Relaxed structures from a DFT study of a single Mo adatom at a close-packed step, with Si in every second site of its edge, of Mo(110)

They can include metastable forms and reference structures, such as a clean host or a free molecule. Learned potentials proposed many of the starting structures, and made any amorphous part.

A clean slab (Mo78Si2), relaxed in r2SCAN+rVV10 with the first 40 atoms held:
80
Lattice="10.8887 0 0 0 11.7612 0 0 0 24.7" pbc="T T F"
Mo 0.907 3.36 2
Mo 3.63 3.36 2
Mo 6.352 3.36 2
Mo 9.074 3.36 2
Mo 1.815 0.84 2.485
Mo 4.537 0.84 2.485
Mo 7.259 0.84 2.485
Mo 9.981 0.84 2.485
Mo 0 10.081 2.97
Mo 2.722 10.081 2.97
Mo 5.444 10.081 2.97
Mo 8.166 10.081 2.97
Mo 0.907 7.561 3.455
Mo 3.63 7.561 3.455
Mo 6.352 7.561 3.455
Mo 9.074 7.561 3.455
Mo 1.815 5.04 3.94
Mo 4.537 5.04 3.94
Mo 7.259 5.04 3.94
Mo 9.981 5.04 3.94
Mo 0 2.52 4.425
Mo 2.722 2.52 4.425
Mo 5.444 2.52 4.425
Mo 8.166 2.52 4.425
Mo 0.907 0 4.91
Mo 3.63 0 4.91
Mo 6.352 0 4.91
Mo 9.074 0 4.91
Mo 1.815 9.241 5.395
Mo 4.537 9.241 5.395
Mo 7.259 9.241 5.395
Mo 9.981 9.241 5.395
Mo 0 6.721 5.88
Mo 2.722 6.721 5.88
Mo 5.444 6.721 5.88
Mo 8.166 6.721 5.88
Mo 0.907 4.2 6.365
Mo 3.63 4.2 6.365
Mo 6.352 4.2 6.365
Mo 9.074 4.2 6.365
Mo 1.799 1.648 6.876
Mo 4.521 1.65 6.864
Mo 7.244 1.648 6.876
Mo 9.965 1.65 6.864
Mo 2.682 10.91 7.369
Mo 5.416 10.902 7.365
Mo 8.126 10.91 7.369
Mo 10.861 10.902 7.365
Mo 0.891 8.384 7.833
Mo 3.603 8.392 7.837
Mo 6.335 8.384 7.833
Mo 9.047 8.392 7.837
Mo 1.8 5.875 8.316
Mo 4.512 5.884 8.317
Mo 7.245 5.875 8.316
Mo 9.957 5.884 8.317
Mo 0.01 3.368 8.718
Mo 5.454 3.368 8.718
Mo 2.749 3.339 8.803
Mo 8.194 3.339 8.803
Mo 3.616 0.809 9.313
Mo 9.06 0.809 9.313
Mo 0.869 0.847 9.352
Mo 6.313 0.847 9.352
Mo 4.554 10.048 9.69
Mo 9.998 10.048 9.69
Mo 1.828 10.088 9.701
Mo 7.273 10.088 9.701
Mo 0.01 7.543 10.165
Mo 2.693 7.53 10.181
Mo 5.454 7.543 10.165
Mo 8.137 7.53 10.181
Mo 0.873 4.971 10.61
Mo 6.317 4.971 10.61
Mo 3.627 5.053 10.608
Mo 9.071 5.053 10.608
Mo 1.947 2.583 11.001
Si 4.661 2.589 11.007
Mo 7.391 2.583 11.001
Si 10.105 2.589 11.007

A clean slab (Mo78Si2), relaxed in PBEsol with the first 40 atoms held:
80
Lattice="10.8412 0 0 0 11.7099 0 0 0 24.5923" pbc="T T F"
Mo 0.903 3.346 1.991
Mo 3.614 3.346 1.991
Mo 6.324 3.346 1.991
Mo 9.034 3.346 1.991
Mo 1.807 0.836 2.474
Mo 4.517 0.836 2.474
Mo 7.228 0.836 2.474
Mo 9.938 0.836 2.474
Mo 0 10.037 2.957
Mo 2.71 10.037 2.957
Mo 5.421 10.037 2.957
Mo 8.131 10.037 2.957
Mo 0.903 7.528 3.44
Mo 3.614 7.528 3.44
Mo 6.324 7.528 3.44
Mo 9.034 7.528 3.44
Mo 1.807 5.018 3.923
Mo 4.517 5.018 3.923
Mo 7.228 5.018 3.923
Mo 9.938 5.018 3.923
Mo 0 2.509 4.406
Mo 2.71 2.509 4.406
Mo 5.421 2.509 4.406
Mo 8.131 2.509 4.406
Mo 0.903 0 4.889
Mo 3.614 0 4.889
Mo 6.324 0 4.889
Mo 9.034 0 4.889
Mo 1.807 9.201 5.372
Mo 4.517 9.201 5.372
Mo 7.228 9.201 5.372
Mo 9.938 9.201 5.372
Mo 0 6.691 5.855
Mo 2.71 6.691 5.855
Mo 5.421 6.691 5.855
Mo 8.131 6.691 5.855
Mo 0.903 4.182 6.337
Mo 3.614 4.182 6.337
Mo 6.324 4.182 6.337
Mo 9.034 4.182 6.337
Mo 1.791 1.643 6.843
Mo 4.5 1.644 6.831
Mo 7.211 1.643 6.843
Mo 9.92 1.644 6.831
Mo 2.671 10.865 7.333
Mo 5.395 10.859 7.33
Mo 8.092 10.865 7.333
Mo 10.815 10.859 7.33
Mo 0.888 8.35 7.795
Mo 3.589 8.357 7.799
Mo 6.308 8.35 7.795
Mo 9.01 8.357 7.799
Mo 1.793 5.849 8.277
Mo 7.213 5.849 8.277
Mo 4.495 5.859 8.275
Mo 9.915 5.859 8.275
Mo 0.008 3.349 8.676
Mo 5.428 3.349 8.676
Mo 2.734 3.323 8.756
Mo 8.155 3.323 8.756
Mo 0.866 0.842 9.307
Mo 3.599 0.803 9.265
Mo 6.287 0.842 9.307
Mo 9.019 0.803 9.265
Mo 4.533 10.003 9.642
Mo 9.954 10.003 9.642
Mo 1.816 10.038 9.654
Mo 7.236 10.038 9.654
Mo 0.007 7.505 10.116
Mo 2.682 7.498 10.127
Mo 5.428 7.505 10.116
Mo 8.102 7.498 10.127
Mo 0.874 4.952 10.559
Mo 3.616 5.029 10.554
Mo 6.295 4.952 10.559
Mo 9.037 5.029 10.554
Mo 1.941 2.574 10.943
Mo 7.361 2.574 10.943
Si 4.645 2.572 10.958
Si 10.065 2.572 10.958

A clean slab (Mo78Si2), relaxed in RPBE with the first 40 atoms held:
80
Lattice="10.9981 0 0 0 11.8794 0 0 0 24.9482" pbc="T T F"
Mo 0.916 3.394 2.02
Mo 3.666 3.394 2.02
Mo 6.415 3.394 2.02
Mo 9.165 3.394 2.02
Mo 1.833 0.849 2.51
Mo 4.583 0.849 2.51
Mo 7.332 0.849 2.51
Mo 10.082 0.849 2.51
Mo 0 10.182 3
Mo 2.75 10.182 3
Mo 5.499 10.182 3
Mo 8.249 10.182 3
Mo 0.916 7.637 3.49
Mo 3.666 7.637 3.49
Mo 6.415 7.637 3.49
Mo 9.165 7.637 3.49
Mo 1.833 5.091 3.98
Mo 4.583 5.091 3.98
Mo 7.332 5.091 3.98
Mo 10.082 5.091 3.98
Mo 0 2.546 4.47
Mo 2.75 2.546 4.47
Mo 5.499 2.546 4.47
Mo 8.249 2.546 4.47
Mo 0.916 0 4.959
Mo 3.666 0 4.959
Mo 6.415 0 4.959
Mo 9.165 0 4.959
Mo 1.833 9.334 5.449
Mo 4.583 9.334 5.449
Mo 7.332 9.334 5.449
Mo 10.082 9.334 5.449
Mo 0 6.788 5.939
Mo 2.75 6.788 5.939
Mo 5.499 6.788 5.939
Mo 8.249 6.788 5.939
Mo 0.916 4.243 6.429
Mo 3.666 4.243 6.429
Mo 6.415 4.243 6.429
Mo 9.165 4.243 6.429
Mo 1.815 1.665 6.944
Mo 4.563 1.666 6.932
Mo 7.314 1.665 6.944
Mo 10.062 1.666 6.932
Mo 2.704 11.022 7.444
Mo 5.468 11.013 7.437
Mo 8.204 11.022 7.444
Mo 10.967 11.013 7.437
Mo 0.899 8.469 7.912
Mo 3.639 8.477 7.916
Mo 6.398 8.469 7.912
Mo 9.138 8.477 7.916
Mo 1.819 5.934 8.402
Mo 4.559 5.943 8.401
Mo 7.318 5.934 8.402
Mo 10.058 5.943 8.401
Mo 0.01 3.402 8.805
Mo 5.509 3.402 8.805
Mo 2.777 3.371 8.893
Mo 8.276 3.371 8.893
Mo 3.656 0.818 9.398
Mo 9.155 0.818 9.398
Mo 0.878 0.86 9.443
Mo 6.377 0.86 9.443
Mo 1.842 10.192 9.788
Mo 4.597 10.151 9.777
Mo 7.341 10.192 9.788
Mo 10.096 10.151 9.777
Mo 0.01 7.618 10.259
Mo 2.72 7.603 10.273
Mo 5.509 7.618 10.259
Mo 8.219 7.603 10.273
Mo 0.884 5.019 10.71
Mo 6.383 5.019 10.71
Mo 3.673 5.101 10.707
Mo 9.172 5.101 10.707
Mo 1.974 2.608 11.106
Si 4.716 2.609 11.118
Mo 7.473 2.608 11.106
Si 10.215 2.609 11.118
